Relaxed crystal structures

LiPN2 (I-42d), relaxed in HSE06:
{"group": "I-42d", "cell": {"a": 4.517, "c": 7.25}, "sites": [["Li", "4b", 0, 0, 0.5], ["P", "4a", 0, 0, 0], ["N", "8d", 0.1682, 0.25, 0.125]]}

PN2H (I212121), relaxed in HSE06:
{"group": "I2_12_12_1", "cell": {"a": 4.752, "b": 4.769, "c": 7.002}, "sites": [["P", "4c", 0, 0.25, 0.3852], ["N", "4a", 0.142, 0, 0.25], ["N", "4b", 0.25, 0.6085, 0], ["H", "4a", 0.3552, 0, 0.25]]}

AlP (P63mc), relaxed in HSE06:
{"group": "P6_3mc", "cell": {"a": 3.869, "c": 6.343}, "sites": [["Al", "2b", "1/3", "2/3", 0], ["P", "2b", "1/3", "2/3", 0.3752]]}

CuPN2 (I-42d), relaxed in HSE06:
{"group": "I-42d", "cell": {"a": 4.485, "c": 7.635}, "sites": [["Cu", "4b", 0, 0, 0.5], ["P", "4a", 0, 0, 0], ["N", "8d", 0.1619, 0.25, 0.125]]}

BeBPS (R3m), relaxed in HSE06:
{"group": "R3m", "cell": {"a": 3.29, "c": 16.55}, "sites": [["B", "3a", 0, 0, 0], ["S", "3a", 0, 0, 0.1181], ["Be", "3a", 0, 0, 0.4982], ["P", "3a", 0, 0, 0.6281]]}

AlBPN (R3m), relaxed in HSE06:
{"group": "R3m", "cell": {"a": 3.157, "c": 15.869}, "sites": [["B", "3a", 0, 0, 0], ["N", "3a", 0, 0, 0.1003], ["Al", "3a", 0, 0, 0.4696], ["P", "3a", 0, 0, 0.6202]]}

BeBPS (Pmn21), relaxed in HSE06:
{"group": "Pmn2_1", "cell": {"a": 3.27, "b": 5.817, "c": 5.44}, "sites": [["B", "2a", 0, 0.0768, 0], ["P", "2a", 0, 0.0741, 0.3684], ["Be", "2a", 0, 0.4165, 0.5119], ["S", "2a", 0, 0.398, 0.8936]]}

BeBPS (Pmm2), relaxed in HSE06:
{"group": "Pmm2", "cell": {"a": 3.278, "b": 3.325, "c": 4.786}, "sites": [["B", "1a", 0, 0, 0], ["P", "1c", 0.5, 0, 0.2267], ["Be", "1d", 0.5, 0.5, 0.4876], ["S", "1b", 0, 0.5, 0.756]]}

MgAlPS (P3m1), relaxed in HSE06:
{"group": "P3m1", "cell": {"a": 3.923, "c": 6.478}, "sites": [["Al", "1b", "1/3", "2/3", 0], ["S", "1b", "1/3", "2/3", 0.3587], ["Mg", "1c", "2/3", "1/3", 0.4987], ["P", "1c", "2/3", "1/3", 0.8891]]}

SiBCP (P3m1), relaxed in HSE06:
{"group": "P3m1", "cell": {"a": 3.127, "c": 5.273}, "sites": [["B", "1b", "1/3", "2/3", 0], ["C", "1b", "1/3", "2/3", 0.3198], ["Si", "1c", "2/3", "1/3", 0.428], ["P", "1c", "2/3", "1/3", 0.862]]}

MgAl2P2S (P63mc), relaxed in HSE06:
{"group": "P6_3mc", "cell": {"a": 3.901, "c": 19.323}, "sites": [["Al", "2b", "1/3", "2/3", 0], ["S", "2b", "1/3", "2/3", 0.1194], ["Mg", "2b", "1/3", "2/3", 0.6688], ["P", "2b", "1/3", "2/3", 0.7986], ["Al", "2b", "1/3", "2/3", 0.3375], ["P", "2b", "1/3", "2/3", 0.4624]]}
